Relaxed surfaces of Ta5Be2As (I4/mcm)

Miller indices refer to the conventional cell with roughly a = 6.4 Å, c = 11.8 Å. A slab's termination, or an adsorbate's site, needn't be the most stable one. Unless it was free, the lattice is the bulk crystal's, which may come from another functional.

A (100) slab (6 As, 12 Be and 30 Ta atoms), relaxed in RPBE:
48
Lattice="6.446 0 0 0 11.8692 0 0 0 23.5006" pbc="T T F"
Ta 2.245 1.862 7.734
Ta 4.201 4.073 7.734
Ta 4.201 7.797 7.734
Ta 2.245 10.007 7.734
Be 3.868 0 7.785
Be 2.578 5.935 7.785
Ta 0.011 0 8.409
As 0 2.967 8.437
Ta 6.434 5.935 8.409
As 0 8.902 8.437
Be 2.381 0 9.369
Be 4.065 5.935 9.369
Ta 4.294 1.667 9.626
Ta 2.152 4.267 9.626
Ta 2.152 7.602 9.626
Ta 4.294 10.202 9.626
Ta 1.045 1.698 10.664
Ta 5.401 4.236 10.664
Ta 5.401 7.633 10.664
Ta 1.045 10.171 10.664
Be 5.674 0 10.946
Be 0.772 5.935 10.946
Ta 3.223 0 11.75
As 3.223 2.967 11.75
Ta 3.223 5.935 11.75
As 3.223 8.902 11.75
Be 0.772 0 12.555
Be 5.674 5.935 12.555
Ta 5.401 1.698 12.836
Ta 1.045 4.236 12.836
Ta 1.045 7.633 12.836
Ta 5.401 10.171 12.836
Ta 2.152 1.667 13.874
Ta 4.294 4.267 13.874
Ta 4.294 7.602 13.874
Ta 2.152 10.202 13.874
Be 4.065 0 14.132
Be 2.381 5.935 14.132
Ta 6.434 0 15.092
As 0 2.967 15.064
Ta 0.011 5.935 15.092
As 0 8.902 15.064
Be 2.578 0 15.715
Be 3.868 5.935 15.715
Ta 4.201 1.862 15.767
Ta 2.245 4.073 15.767
Ta 2.245 7.797 15.767
Ta 4.201 10.007 15.767

A (100) slab with O added as an adsorbate (6 As, 12 Be, 1 O and 30 Ta atoms), relaxed in RPBE with the first 26 atoms held:
49
Lattice="6.446 0 0 0 11.8692 0 0 0 23.5006" pbc="T T F"
Be 3.868 0 6.535
Ta 2.245 1.862 6.484
Ta 4.201 4.073 6.484
Be 2.578 5.935 6.535
Ta 4.201 7.797 6.484
Ta 2.245 10.007 6.484
Ta 0.011 0 7.159
As 0 2.967 7.187
Ta 6.434 5.935 7.159
As 0 8.902 7.187
Be 2.381 0 8.119
Be 4.065 5.935 8.119
Ta 4.294 1.667 8.376
Ta 2.152 4.267 8.376
Ta 2.152 7.602 8.376
Ta 4.294 10.202 8.376
Ta 1.045 1.698 9.414
Ta 5.401 4.236 9.414
Ta 5.401 7.633 9.414
Ta 1.045 10.171 9.414
Be 5.674 0 9.696
Be 0.772 5.935 9.696
Ta 3.223 0 10.5
As 3.223 2.967 10.5
Ta 3.223 5.935 10.5
As 3.223 8.902 10.5
Be 0.777 0 11.274
Be 5.665 5.935 11.316
Ta 5.412 1.713 11.561
Ta 1.042 4.239 11.605
Ta 1.042 7.63 11.605
Ta 5.412 10.156 11.561
Ta 2.161 1.665 12.63
Ta 4.298 4.26 12.635
Ta 4.298 7.61 12.635
Ta 2.161 10.204 12.63
Be 4.047 0 12.823
Be 2.372 5.935 12.908
Ta 6.415 0 13.715
As 6.405 2.944 13.847
As 6.405 8.925 13.847
Ta 0.003 5.935 13.858
Be 2.423 0 14.497
Ta 2.289 3.989 14.488
Be 3.843 5.935 14.474
Ta 2.289 7.881 14.488
Ta 4.225 1.637 14.644
Ta 4.225 10.232 14.644
O 3.535 0 15.695
